Relaxed point defects in Pm4O5Se (P-3m1)

Each is one defect in a periodic cell, named by the atoms that it adds and removes. Nearby atoms may have rearranged, and its site needn't be the most stable one. Unless it was free, the lattice is the bulk crystal's, which may come from another functional.

Pm in place of one O atom (O34Pm29Se7, charge -3), relaxed in r2SCAN:
70
Lattice="-7.7895 -6.7459 0 -9.7368 3.3729 0 0 0 -12.9108" pbc="T T T"
Pm -11.689 -4.466 -11.526
Pm -1.957 -1.189 -11.525
Pm -13.604 -1.133 -11.528
Pm -9.752 -1.074 -11.474
Pm -5.795 -1.102 -11.484
Pm -7.795 2.179 -11.491
Pm -7.802 -4.49 -11.261
O -7.786 -2.2 -11.093
O -9.8 -5.693 -11.045
O -15.536 -2.269 -11.047
O -11.677 -2.268 -10.959
O -3.879 -2.308 -10.956
O -5.806 1.147 -11.018
O -9.77 1.173 -10.935
O -11.801 -4.545 -9.207
O -13.493 -1.204 -9.198
O -2.017 -1.241 -9.199
O -5.581 -1.075 -9.182
O -9.933 -1.025 -9.167
O -7.696 2.337 -9.19
Pm -9.954 -5.795 -8.673
Pm -7.782 -1.771 -8.732
Pm -15.408 -2.29 -8.63
Pm -9.637 1.183 -8.567
Pm -11.606 -2.35 -8.546
Pm -3.893 -2.378 -8.538
Pm -5.942 1.064 -8.545
Pm -7.858 -4.391 -7.678
Se -13.628 -3.378 -6.4
Se -11.669 -0.001 -6.408
Se -7.802 0.032 -6.354
Se -3.911 -0.009 -6.398
Se -9.904 -3.283 -6.28
Se -5.723 -3.3 -6.33
Se -9.737 3.269 -6.326
Pm -5.872 -1.11 -4.354
Pm -1.967 -1.13 -4.362
Pm -7.779 2.267 -4.366
Pm -11.689 -4.519 -4.336
Pm -7.789 -4.505 -4.267
Pm -13.611 -1.134 -4.346
Pm -9.729 -1.1 -4.337
O -9.728 -5.63 -3.715
O -11.681 -2.266 -3.728
O -7.801 -2.272 -3.718
O -3.918 -2.255 -3.748
O -15.576 -2.223 -3.712
O -9.75 1.14 -3.743
O -5.841 1.123 -3.737
O -11.671 -4.531 -1.995
O -7.792 -4.504 -1.965
O -13.617 -1.134 -1.999
O -9.723 -1.126 -2.004
O -5.882 -1.122 -2.015
O -1.97 -1.131 -2.012
O -7.772 2.275 -2.031
Pm -11.66 -2.269 -1.4
Pm -3.937 -2.247 -1.416
Pm -9.721 1.149 -1.415
Pm -5.853 1.123 -1.395
Pm -9.72 -5.646 -1.344
Pm -7.802 -2.263 -1.324
Pm -15.576 -2.243 -1.337
O -13.591 -3.378 -0.071
O -9.811 -3.347 -0.059
O -5.755 -3.331 -0.075
O -3.939 -0.064 -0.068
O -7.819 0.075 -0.072
O -9.736 3.258 -0.085
O -11.655 -0.012 -0.01

Pm in place of one O atom (O34Pm29Se7, charge +2, atomic moments summing to 0.7 μB), loosely relaxed in r2SCAN:
70
Lattice="-7.7895 -6.7459 0 -9.7368 3.3729 0 0 0 -12.9108" pbc="T T T"
O -5.821 -3.385 -12.901
O -11.67 -0.005 -12.907
Pm -7.785 -4.486 -11.559
Pm -9.796 -1.112 -11.562
Pm -1.924 -1.141 -11.553
Pm -11.718 -4.464 -11.53
Pm -13.628 -1.101 -11.546
Pm -5.784 -1.11 -11.544
Pm -7.799 2.188 -11.541
O -7.785 -2.227 -10.951
O -9.731 -5.6 -10.929
O -15.593 -2.27 -10.926
O -11.705 -2.244 -10.925
O -3.874 -2.249 -10.937
O -9.742 1.125 -10.922
O -5.835 1.118 -10.925
O -11.741 -4.481 -9.177
O -13.606 -1.122 -9.196
O -9.796 -1.057 -9.21
O -5.773 -1.095 -9.191
O -1.978 -1.136 -9.2
O -7.773 2.157 -9.186
Pm -9.91 -5.71 -8.672
Pm -15.369 -2.437 -8.669
Pm -7.816 -1.93 -8.713
Pm -3.872 -2.271 -8.59
Pm -11.686 -2.23 -8.578
Pm -9.778 1.154 -8.567
Pm -5.826 1.111 -8.516
Pm -7.776 -4.436 -7.16
Se -13.64 -3.38 -6.452
Se -11.68 0.003 -6.471
Se -7.793 -0.011 -6.45
Se -3.878 0.013 -6.466
Se -5.591 -3.259 -6.416
Se -9.981 -3.244 -6.394
Se -9.732 3.165 -6.384
Pm -11.704 -4.519 -4.355
Pm -13.588 -1.152 -4.36
Pm -9.734 -1.091 -4.364
Pm -5.846 -1.111 -4.361
Pm -1.979 -1.149 -4.372
Pm -7.769 2.241 -4.361
Pm -7.79 -4.516 -4.064
O -11.662 -2.262 -3.77
O -3.911 -2.269 -3.778
O -9.738 1.14 -3.777
O -5.842 1.111 -3.769
O -9.737 -5.631 -3.734
O -7.791 -2.268 -3.743
O -15.574 -2.242 -3.73
O -11.694 -4.506 -2.015
O -13.607 -1.14 -2.011
O -9.733 -1.106 -2.02
O -5.84 -1.125 -2.014
O -1.971 -1.142 -2.022
O -7.782 2.245 -2.021
O -7.791 -4.501 -1.864
Pm -9.793 -5.664 -1.377
Pm -15.52 -2.283 -1.374
Pm -11.661 -2.263 -1.433
Pm -3.904 -2.269 -1.438
Pm -7.793 -2.187 -1.377
Pm -9.74 1.143 -1.442
Pm -5.845 1.121 -1.422
O -13.641 -3.38 -0.025
O -9.755 -3.348 0.001
O -7.788 0.01 -0.033
O -3.885 0.004 -0.023
O -9.759 3.347 -0.006

Pm in place of one O atom (O34Pm29Se7, charge +4, atomic moments summing to 0.8 μB), loosely relaxed in r2SCAN:
70
Lattice="-7.7895 -6.7459 0 -9.7368 3.3729 0 0 0 -12.9108" pbc="T T T"
O -13.475 -3.523 -12.83
O -4.1 -0.056 -12.82
O -7.741 0.207 -12.82
O -11.683 0.008 -12.657
Pm -7.788 -4.497 -11.615
Pm -2.078 -1.258 -11.381
Pm -13.448 -1.169 -11.387
Pm -9.787 -0.94 -11.382
Pm -11.778 -4.542 -11.316
Pm -5.834 -1.018 -11.315
Pm -7.706 2.189 -11.316
O -9.764 -5.665 -11.129
O -15.524 -2.253 -11.137
O -7.814 -2.201 -11.133
O -11.559 -2.316 -10.859
O -4.015 -2.322 -10.853
O -9.741 1.266 -10.847
O -5.843 1.127 -10.658
O -7.787 -4.498 -9.208
O -13.595 -1.164 -9.122
O -9.72 -1.077 -9.118
O -2 -1.134 -9.116
O -11.667 -4.524 -9.04
O -5.875 -1.122 -9.039
O -7.775 2.276 -9.039
Pm -9.714 -5.631 -8.53
Pm -7.808 -2.266 -8.53
Pm -15.582 -2.226 -8.531
Pm -3.904 -2.262 -8.439
Pm -11.67 -2.248 -8.439
Pm -9.744 1.135 -8.434
Pm -5.843 1.125 -8.297
Se -9.83 -3.305 -6.529
Se -5.733 -3.327 -6.531
Se -9.745 3.259 -6.531
Se -13.653 -3.329 -6.377
Se -11.689 -0.001 -6.374
Se -7.817 -0.039 -6.377
Se -3.849 -0.003 -6.377
Pm -7.787 -4.495 -5.126
Pm -11.635 -4.518 -4.376
Pm -5.886 -1.157 -4.374
Pm -7.798 2.298 -4.375
Pm -13.641 -1.154 -4.335
Pm -9.708 -1.118 -4.336
Pm -1.969 -1.102 -4.338
O -5.838 1.122 -3.81
O -11.611 -2.27 -3.746
O -3.948 -2.302 -3.747
O -9.756 1.195 -3.745
O -9.474 -5.523 -3.583
O -7.835 -2.527 -3.579
O -15.793 -2.072 -3.574
Pm -7.79 -4.5 -2.259
O -11.712 -4.543 -2.035
O -5.865 -1.079 -2.031
O -7.742 2.243 -2.032
O -13.469 -1.222 -1.936
O -2.113 -1.212 -1.944
O -9.732 -0.94 -1.936
Pm -4.046 -2.376 -1.46
Pm -11.497 -2.323 -1.459
Pm -5.842 1.125 -1.471
Pm -9.773 1.317 -1.459
Pm -10.164 -5.884 -1.088
Pm -15.139 -2.49 -1.09
Pm -7.799 -1.749 -1.087
O -9.344 -3.587 -0.55
O -7.805 -6.305 -0.544
O -6.22 -3.607 -0.542

Pm in place of one O atom (O34Pm29Se7, charge -2, atomic moments summing to 0.7 μB), relaxed in r2SCAN:
70
Lattice="-7.7895 -6.7459 0 -9.7368 3.3729 0 0 0 -12.9108" pbc="T T T"
O -11.654 -0.011 -12.909
Pm -11.709 -4.476 -11.525
Pm -1.939 -1.183 -11.522
Pm -13.604 -1.131 -11.526
Pm -9.783 -1.093 -11.503
Pm -5.762 -1.122 -11.507
Pm -7.802 2.206 -11.516
Pm -7.806 -4.471 -11.27
O -7.783 -2.158 -11.071
O -9.802 -5.682 -11.027
O -15.541 -2.267 -11.032
O -5.84 1.123 -10.988
O -11.68 -2.275 -10.949
O -3.868 -2.303 -10.94
O -9.743 1.151 -10.919
O -11.804 -4.534 -9.196
O -13.495 -1.204 -9.194
O -2.022 -1.23 -9.188
O -5.627 -1.062 -9.189
O -9.893 -1.004 -9.184
O -7.722 2.267 -9.194
Pm -9.945 -5.774 -8.669
Pm -7.783 -1.823 -8.71
Pm -15.402 -2.323 -8.643
Pm -9.703 1.204 -8.557
Pm -3.915 -2.374 -8.537
Pm -11.593 -2.325 -8.545
Pm -5.901 1.084 -8.533
Pm -7.828 -4.399 -7.646
Se -13.624 -3.377 -6.414
Se -11.671 -0.004 -6.423
Se -7.803 0.029 -6.371
Se -3.911 -0.013 -6.409
Se -9.894 -3.286 -6.29
Se -5.708 -3.296 -6.324
Se -9.743 3.263 -6.336
Pm -5.865 -1.112 -4.355
Pm -1.967 -1.132 -4.363
Pm -7.777 2.269 -4.367
Pm -11.689 -4.523 -4.341
Pm -7.791 -4.497 -4.257
Pm -13.609 -1.137 -4.349
Pm -9.732 -1.103 -4.342
O -3.914 -2.256 -3.754
O -9.738 1.141 -3.756
O -9.727 -5.632 -3.719
O -11.678 -2.269 -3.739
O -7.8 -2.261 -3.72
O -15.578 -2.223 -3.723
O -5.846 1.123 -3.746
O -11.675 -4.533 -1.996
O -7.792 -4.497 -1.962
O -13.617 -1.137 -2
O -9.73 -1.125 -2.006
O -5.874 -1.123 -2.015
O -1.965 -1.132 -2.014
O -7.773 2.281 -2.034
Pm -11.665 -2.276 -1.412
Pm -3.925 -2.25 -1.424
Pm -9.717 1.147 -1.426
Pm -5.859 1.122 -1.407
Pm -9.722 -5.644 -1.346
Pm -7.801 -2.252 -1.333
Pm -15.575 -2.236 -1.347
O -13.599 -3.384 -0.056
O -5.754 -3.327 -0.058
O -3.931 -0.068 -0.051
O -7.819 0.082 -0.077
O -9.742 3.261 -0.071
O -9.81 -3.344 -0.042

Pm in place of one Se atom (O35Pm29Se6, charge +1, atomic moments summing to 2.7 μB), loosely relaxed in r2SCAN:
70
Lattice="-7.7895 -6.7459 0 -9.7368 3.3729 0 0 0 -12.9108" pbc="T T T"
O -4.016 0.013 -12.854
O -13.634 -3.358 -12.83
Pm -9.742 -1.26 -11.571
Pm -1.988 -1.076 -11.576
Pm -7.695 2.36 -11.57
Pm -11.752 -4.503 -11.49
Pm -7.707 -4.479 -11.487
Pm -13.578 -1.125 -11.436
Pm -5.822 -1.097 -11.447
O -9.733 1.118 -11.222
O -9.732 -5.603 -10.985
O -11.678 -2.287 -10.854
O -7.747 -2.235 -10.883
O -5.854 1.119 -10.86
O -15.543 -2.211 -10.833
O -3.833 -2.206 -10.849
O -9.719 -1.228 -9.224
O -7.734 2.24 -9.242
O -11.709 -4.508 -9.142
O -7.764 -4.464 -9.149
O -13.612 -1.108 -9.089
O -5.806 -1.111 -9.072
O -1.791 -1.1 -9.064
Pm -9.615 0.999 -8.945
Pm -9.716 -5.521 -8.62
Pm -15.591 -2.274 -8.495
Pm -11.687 -2.271 -8.501
Pm -7.759 -2.254 -8.513
Pm -3.847 -2.247 -8.491
Pm -5.825 1.13 -8.502
Se -9.727 -3.375 -6.466
Se -5.853 -3.377 -6.467
Se -11.732 -0.08 -6.467
Se -7.91 0.159 -6.51
Pm -10.313 2.376 -6.452
Se -13.648 -3.391 -6.447
Se -3.667 -0.021 -6.404
Pm -11.672 -4.458 -4.376
Pm -7.815 -4.511 -4.417
Pm -13.654 -1.12 -4.412
Pm -9.764 -1.075 -4.433
Pm -5.861 -1.126 -4.44
Pm -7.705 2.307 -4.312
Pm -2.111 -1.056 -3.959
O -9.799 1.272 -3.867
O -15.592 -2.224 -3.786
O -11.682 -2.219 -3.803
O -7.817 -2.198 -3.846
O -5.787 1.102 -3.796
O -3.975 -2.284 -3.708
O -9.773 -5.556 -3.635
O -7.78 -4.426 -2.063
O -13.653 -1.148 -2.065
O -5.836 -1.137 -2.095
O -9.75 -1.036 -2.074
O -11.699 -4.459 -1.977
O -7.768 2.248 -1.972
O -1.947 -1.099 -1.678
Pm -11.711 -2.195 -1.453
Pm -7.788 -2.175 -1.492
Pm -15.612 -2.206 -1.441
Pm -5.808 1.064 -1.435
Pm -9.702 -5.46 -1.327
Pm -3.994 -2.339 -1.343
Pm -9.66 1.125 -1.347
O -7.716 -0.063 -0.102
O -7.655 -6.548 -0.002
O -5.79 -3.356 -0.016
O -9.708 -3.296 -0.038
O -11.79 -0.164 0.001

Pm in place of one Se atom (O35Pm29Se6, charge +3, atomic moments summing to 1.4 μB), loosely relaxed in r2SCAN:
70
Lattice="-7.7895 -6.7459 0 -9.7368 3.3729 0 0 0 -12.9108" pbc="T T T"
O -7.869 -6.482 -12.889
O -7.659 -0.213 -12.901
O -13.554 -3.359 -12.828
O -3.997 0.112 -12.782
Pm -7.748 2.329 -11.795
Pm -9.674 -1.345 -11.599
Pm -2.106 -0.929 -11.598
Pm -13.571 -1.111 -11.48
Pm -11.825 -4.456 -11.419
Pm -7.79 -4.545 -11.438
Pm -5.899 -1.09 -11.422
O -9.782 1.122 -11.379
O -9.824 -5.513 -10.854
O -15.528 -2.314 -10.869
O -3.899 -2.212 -10.906
O -7.74 -2.329 -10.823
O -11.67 -2.244 -10.824
O -6.046 1.209 -10.767
O -9.712 -1.27 -9.22
O -1.956 -1.042 -9.236
O -7.79 -4.584 -9.052
O -11.8 -4.487 -9.06
O -13.577 -1.064 -9.112
O -5.86 -1.091 -9.072
Pm -9.921 0.941 -9.143
O -8.149 2.282 -8.7
Pm -15.501 -2.147 -8.588
Pm -9.835 -5.557 -8.545
Pm -11.688 -2.252 -8.482
Pm -7.779 -2.308 -8.489
Pm -3.899 -2.186 -8.529
Pm -5.94 1.128 -8.447
Se -9.746 -3.375 -6.454
Se -5.818 -3.413 -6.465
Se -11.507 0.211 -6.54
Pm -9.19 2.158 -6.536
Se -13.861 -3.433 -6.383
Se -7.692 -0.111 -6.372
Se -3.82 0 -6.441
Pm -11.653 -4.493 -4.4
Pm -7.78 -4.473 -4.405
Pm -5.79 -1.17 -4.378
Pm -13.625 -1.146 -4.427
Pm -9.72 -1.097 -4.395
Pm -2.027 -1.082 -4.217
O -11.667 -2.23 -3.854
O -9.688 1.288 -3.903
Pm -7.609 2.259 -3.912
O -9.717 -5.6 -3.773
O -3.853 -2.309 -3.767
O -7.786 -2.216 -3.814
O -15.594 -2.249 -3.728
O -5.735 1.054 -3.69
O -7.795 -4.427 -2.097
O -13.656 -1.187 -2.108
O -9.743 -1.048 -2.062
O -11.665 -4.48 -2.038
O -5.771 -1.183 -2.048
O -1.979 -1.099 -1.879
O -7.797 2.215 -1.61
Pm -11.71 -2.239 -1.479
Pm -7.756 -2.199 -1.465
Pm -9.686 -5.496 -1.421
Pm -3.912 -2.388 -1.409
Pm -15.642 -2.102 -1.383
Pm -5.695 1.002 -1.356
Pm -9.853 1.069 -1.278
O -5.803 -3.448 -0.05
O -11.806 -0.145 -0.119
O -9.684 -3.317 -0.022

Pm in place of one Se atom (O35Pm29Se6, charge +5), loosely relaxed in r2SCAN:
70
Lattice="-7.7895 -6.7459 0 -9.7368 3.3729 0 0 0 -12.9108" pbc="T T T"
O -7.928 -6.497 -12.906
O -7.718 -0.251 -12.859
O -13.525 -3.355 -12.832
O -3.946 0.103 -12.833
Pm -7.684 2.329 -11.84
Pm -9.648 -1.383 -11.57
Pm -2.151 -0.879 -11.57
Pm -13.557 -1.086 -11.485
Pm -7.786 -4.572 -11.44
Pm -11.823 -4.404 -11.433
Pm -5.909 -1.131 -11.432
O -9.816 1.12 -11.41
O -9.84 -5.468 -10.859
O -15.521 -2.327 -10.904
O -3.897 -2.198 -10.885
O -7.731 -2.377 -10.819
O -11.666 -2.22 -10.805
O -6.027 1.198 -10.805
O -9.694 -1.246 -9.212
O -1.954 -1.012 -9.223
Pm -9.932 0.961 -9.213
O -11.819 -4.458 -9.066
O -13.572 -1.054 -9.106
O -5.871 -1.102 -9.085
O -7.787 -4.637 -9.045
Pm -9.87 -5.533 -8.574
Pm -15.478 -2.144 -8.641
O -8.197 2.277 -8.637
Pm -7.775 -2.342 -8.507
Pm -11.675 -2.225 -8.49
Pm -3.905 -2.178 -8.528
Pm -5.922 1.109 -8.492
Se -11.455 0.29 -6.603
Se -5.853 -3.46 -6.466
Se -9.736 -3.387 -6.458
Pm -8.976 2.176 -6.455
Se -7.702 -0.148 -6.446
Se -3.825 0.012 -6.45
Se -13.936 -3.484 -6.344
Pm -9.753 -1.051 -4.451
Pm -11.64 -4.485 -4.417
Pm -13.666 -1.162 -4.433
Pm -5.784 -1.151 -4.373
Pm -7.796 -4.352 -4.344
O -9.605 1.513 -4.314
Pm -2.07 -1.094 -4.246
O -11.674 -2.209 -3.9
O -9.665 -5.614 -3.834
O -3.879 -2.327 -3.789
O -7.821 -2.143 -3.831
O -15.674 -2.275 -3.749
O -5.714 1.054 -3.677
Pm -7.574 2.26 -3.689
O -11.638 -4.471 -2.073
O -7.801 -4.357 -2.069
O -13.683 -1.206 -2.135
O -9.773 -0.899 -2.146
O -5.782 -1.176 -2.044
O -1.952 -1.13 -1.949
Pm -11.693 -2.217 -1.515
Pm -7.82 -2.111 -1.482
O -7.78 2.216 -1.51
Pm -9.675 -5.511 -1.449
Pm -3.918 -2.389 -1.43
Pm -15.66 -2.042 -1.352
Pm -5.615 0.992 -1.335
Pm -9.936 1.074 -1.045
O -9.73 -3.256 -0.067
O -11.824 -0.13 -0.132
O -5.752 -3.441 -0.032

Pm in place of one Se atom (O35Pm29Se6, charge -1), relaxed in r2SCAN:
70
Lattice="-7.7895 -6.7459 0 -9.7368 3.3729 0 0 0 -12.9108" pbc="T T T"
O -9.722 -3.327 -12.908
O -3.953 0.034 -12.901
O -13.568 -3.342 -12.815
Pm -2.042 -1.084 -11.608
Pm -7.697 2.307 -11.588
Pm -7.786 -4.486 -11.475
Pm -13.58 -1.161 -11.45
Pm -9.731 -1.18 -11.504
Pm -5.882 -1.119 -11.476
Pm -11.699 -4.48 -11.442
O -9.74 1.175 -11.212
O -3.95 -2.274 -10.978
O -9.743 -5.6 -10.93
O -15.575 -2.219 -10.91
O -7.785 -2.239 -10.866
O -5.817 1.102 -10.912
O -11.654 -2.265 -10.831
O -2.069 -1.131 -9.335
O -7.673 2.254 -9.306
O -9.734 -1.144 -9.171
O -11.708 -4.494 -9.104
O -7.791 -4.442 -9.147
O -13.598 -1.117 -9.119
O -5.838 -1.122 -9.117
Pm -9.753 1.24 -8.874
Pm -9.672 -5.664 -8.556
Pm -15.65 -2.287 -8.554
Pm -3.907 -2.264 -8.556
Pm -11.669 -2.241 -8.484
Pm -7.808 -2.227 -8.507
Pm -5.829 1.127 -8.527
Se -5.851 -3.405 -6.459
Se -13.759 -3.405 -6.419
Se -9.744 -3.391 -6.448
Se -11.705 0.023 -6.436
Se -7.744 0.029 -6.429
Se -3.747 -0.036 -6.426
Pm -9.743 2.087 -6.332
Pm -7.791 -4.588 -4.415
Pm -11.686 -4.482 -4.383
Pm -13.632 -1.115 -4.388
Pm -9.727 -1.125 -4.381
Pm -5.843 -1.15 -4.403
Pm -2.02 -1.058 -4.109
Pm -7.694 2.303 -4.123
O -11.683 -2.238 -3.791
O -7.802 -2.214 -3.798
O -9.804 -5.562 -3.676
O -3.95 -2.295 -3.706
O -15.548 -2.194 -3.701
O -5.757 1.066 -3.725
O -9.741 1.162 -3.738
O -7.809 -4.461 -2.068
O -11.698 -4.459 -1.985
O -13.628 -1.142 -2.014
O -9.747 -1.104 -2.029
O -5.829 -1.148 -2.033
O -1.945 -1.121 -1.782
O -7.769 2.25 -1.805
Pm -7.785 -2.226 -1.461
Pm -9.72 -5.524 -1.365
Pm -3.959 -2.32 -1.375
Pm -15.632 -2.161 -1.378
Pm -11.701 -2.226 -1.424
Pm -5.76 1.058 -1.385
Pm -9.723 1.09 -1.342
O -5.878 -3.381 -0.074
O -7.776 -6.529 -0.018
O -11.74 -0.134 0
O -7.721 -0.112 -0.028

Pm in place of one Se atom (O35Pm29Se6, charge -3), loosely relaxed in r2SCAN:
70
Lattice="-7.7895 -6.7459 0 -9.7368 3.3729 0 0 0 -12.9108" pbc="T T T"
O -3.965 0.065 -12.909
O -13.576 -3.295 -12.827
O -9.745 1.08 -11.652
Pm -9.7 -1.228 -11.509
Pm -5.868 -1.103 -11.466
Pm -1.97 -0.965 -11.544
Pm -7.779 2.41 -11.503
Pm -7.789 -4.541 -11.406
Pm -11.78 -4.447 -11.437
Pm -13.538 -1.112 -11.448
O -9.851 -5.477 -10.964
O -3.935 -2.248 -10.979
O -7.764 -2.238 -10.858
O -15.497 -2.09 -10.925
O -5.841 1.106 -10.895
O -11.646 -2.243 -10.82
O -2.208 -1.054 -9.264
O -9.744 -1.059 -9.184
O -7.515 2.338 -9.223
O -11.711 -4.451 -9.085
O -7.789 -4.311 -9.078
O -13.57 -1.1 -9.102
O -5.837 -1.111 -9.095
Pm -9.752 1.422 -9.124
Pm -9.622 -5.643 -8.586
Pm -15.71 -2.27 -8.573
Pm -3.934 -2.264 -8.538
Pm -11.662 -2.206 -8.484
Pm -7.831 -2.151 -8.5
Pm -5.79 1.138 -8.498
Pm -9.737 1.879 -6.529
Se -13.75 -3.404 -6.395
Se -9.756 -3.376 -6.436
Se -5.864 -3.404 -6.429
Se -11.788 -0.033 -6.372
Se -7.657 -0.016 -6.359
Se -3.731 -0.029 -6.399
Pm -7.803 -4.587 -4.442
Pm -11.694 -4.493 -4.368
Pm -5.816 -1.16 -4.381
Pm -13.653 -1.135 -4.376
Pm -9.722 -1.124 -4.376
Pm -7.727 2.275 -4.156
Pm -1.987 -1.085 -4.148
O -9.734 1.168 -3.864
O -11.684 -2.249 -3.785
O -7.791 -2.238 -3.801
O -9.796 -5.589 -3.69
O -3.904 -2.296 -3.7
O -15.592 -2.238 -3.712
O -5.776 1.084 -3.712
O -7.819 -4.461 -2.113
O -13.662 -1.157 -2.059
O -5.793 -1.15 -2.069
O -11.707 -4.467 -1.995
O -9.741 -1.07 -2.037
O -1.921 -1.117 -1.792
O -7.796 2.242 -1.806
Pm -7.758 -2.232 -1.453
Pm -9.72 -5.515 -1.359
Pm -3.922 -2.329 -1.356
Pm -15.654 -2.157 -1.374
Pm -11.71 -2.219 -1.43
Pm -5.795 1.044 -1.362
Pm -9.728 1.08 -1.204
O -5.88 -3.357 -0.13
O -11.841 -0.197 -0.09
O -7.608 -0.201 -0.089
O -7.796 -6.43 -0.042
O -9.719 -3.284 -0.049

Pm in place of one Se atom (O35Pm29Se6, charge +2, atomic moments summing to 2.1 μB), relaxed in r2SCAN:
70
Lattice="-7.7895 -6.7459 0 -9.7368 3.3729 0 0 0 -12.9108" pbc="T T T"
O -13.632 -3.374 -12.839
O -4.032 0.025 -12.838
Pm -9.748 -1.28 -11.576
Pm -2.003 -1.073 -11.619
Pm -7.697 2.373 -11.572
Pm -11.77 -4.511 -11.497
Pm -7.7 -4.47 -11.499
Pm -13.566 -1.116 -11.447
Pm -5.827 -1.092 -11.442
O -9.738 1.116 -11.26
O -9.734 -5.602 -11
O -11.682 -2.299 -10.852
O -7.749 -2.235 -10.879
O -3.831 -2.198 -10.851
O -15.532 -2.195 -10.848
O -5.875 1.127 -10.845
O -7.765 -4.469 -9.155
O -9.726 -1.235 -9.227
O -7.762 2.267 -9.226
O -11.71 -4.523 -9.14
O -13.602 -1.102 -9.096
O -5.809 -1.105 -9.06
O -1.785 -1.102 -9.053
Pm -9.625 0.99 -8.996
Pm -9.721 -5.532 -8.676
Pm -11.686 -2.282 -8.512
Pm -7.763 -2.254 -8.514
Pm -15.57 -2.235 -8.535
Pm -3.849 -2.24 -8.506
Pm -5.843 1.136 -8.507
Se -9.711 -3.414 -6.47
Se -5.847 -3.363 -6.462
Se -11.735 -0.093 -6.474
Se -7.949 0.193 -6.513
Pm -10.34 2.326 -6.45
Se -13.695 -3.393 -6.447
Se -3.599 -0.031 -6.395
Pm -11.662 -4.462 -4.375
Pm -7.792 -4.473 -4.379
Pm -13.657 -1.131 -4.406
Pm -9.765 -1.077 -4.418
Pm -5.849 -1.124 -4.429
Pm -7.705 2.281 -4.263
Pm -2.117 -1.061 -3.899
O -9.807 1.281 -3.891
O -15.602 -2.242 -3.787
O -11.679 -2.227 -3.81
O -7.813 -2.18 -3.842
O -5.788 1.108 -3.798
O -3.974 -2.293 -3.701
O -9.741 -5.558 -3.646
O -7.766 -4.408 -2.052
O -13.655 -1.158 -2.066
O -5.828 -1.133 -2.096
O -9.752 -1.026 -2.075
O -11.686 -4.467 -1.989
O -7.768 2.237 -1.972
O -1.949 -1.095 -1.63
Pm -11.709 -2.202 -1.458
Pm -7.785 -2.157 -1.481
Pm -15.609 -2.211 -1.433
Pm -5.795 1.064 -1.424
Pm -9.687 -5.441 -1.323
Pm -4.007 -2.354 -1.336
Pm -9.654 1.115 -1.301
O -7.716 -0.06 -0.102
O -7.641 -6.544 -0.005
O -5.789 -3.351 -0.01
O -9.704 -3.292 -0.049
O -11.793 -0.173 -0.001

Pm in place of one Se atom (O35Pm29Se6, charge +4, atomic moments summing to 0.8 μB), loosely relaxed in r2SCAN:
70
Lattice="-7.7895 -6.7459 0 -9.7368 3.3729 0 0 0 -12.9108" pbc="T T T"
O -7.712 -0.228 -12.865
O -13.522 -3.362 -12.827
O -3.955 0.108 -12.836
Pm -7.698 2.311 -11.789
Pm -9.67 -1.328 -11.552
Pm -2.136 -0.917 -11.581
Pm -7.793 -4.552 -11.453
Pm -13.562 -1.103 -11.493
Pm -11.807 -4.415 -11.436
Pm -5.909 -1.122 -11.432
O -9.796 1.149 -11.375
O -9.827 -5.491 -10.876
O -15.529 -2.311 -10.921
O -3.916 -2.216 -10.914
O -7.748 -2.353 -10.823
O -11.666 -2.223 -10.807
O -5.997 1.185 -10.813
O -2 -1.034 -9.261
O -9.704 -1.221 -9.199
O -7.784 -4.627 -9.06
O -11.795 -4.465 -9.072
O -13.579 -1.066 -9.121
O -5.873 -1.106 -9.086
Pm -9.916 1.008 -9.106
Pm -15.476 -2.17 -8.651
O -8.074 2.271 -8.733
Pm -9.853 -5.562 -8.589
Pm -7.784 -2.326 -8.508
Pm -11.676 -2.228 -8.485
Pm -3.912 -2.194 -8.541
Pm -5.921 1.122 -8.484
Se -11.514 0.245 -6.562
Se -5.871 -3.48 -6.466
Se -9.72 -3.406 -6.458
Se -13.881 -3.442 -6.364
Se -7.737 -0.107 -6.445
Se -3.809 0.002 -6.449
Pm -9.024 2.275 -6.433
Pm -11.632 -4.486 -4.419
Pm -13.654 -1.169 -4.434
Pm -5.796 -1.151 -4.383
Pm -9.752 -1.027 -4.447
Pm -7.797 -4.346 -4.334
Pm -2.08 -1.12 -4.235
O -9.642 1.459 -4.198
O -11.661 -2.213 -3.885
O -9.659 -5.628 -3.832
O -3.899 -2.335 -3.777
O -7.822 -2.142 -3.819
Pm -7.555 2.257 -3.792
O -15.671 -2.26 -3.748
O -5.694 1.041 -3.684
O -11.638 -4.469 -2.073
O -7.81 -4.365 -2.065
O -13.675 -1.208 -2.121
O -9.765 -0.92 -2.128
O -5.79 -1.173 -2.042
O -1.972 -1.13 -1.933
Pm -11.684 -2.218 -1.504
Pm -7.816 -2.123 -1.464
O -7.79 2.215 -1.54
Pm -9.685 -5.521 -1.444
Pm -3.932 -2.392 -1.42
Pm -15.665 -2.075 -1.364
Pm -5.639 1.007 -1.342
Pm -9.899 1.097 -1.105
O -9.727 -3.245 -0.055
O -11.806 -0.123 -0.122
O -7.92 -6.487 -0.013
O -5.78 -3.448 -0.046
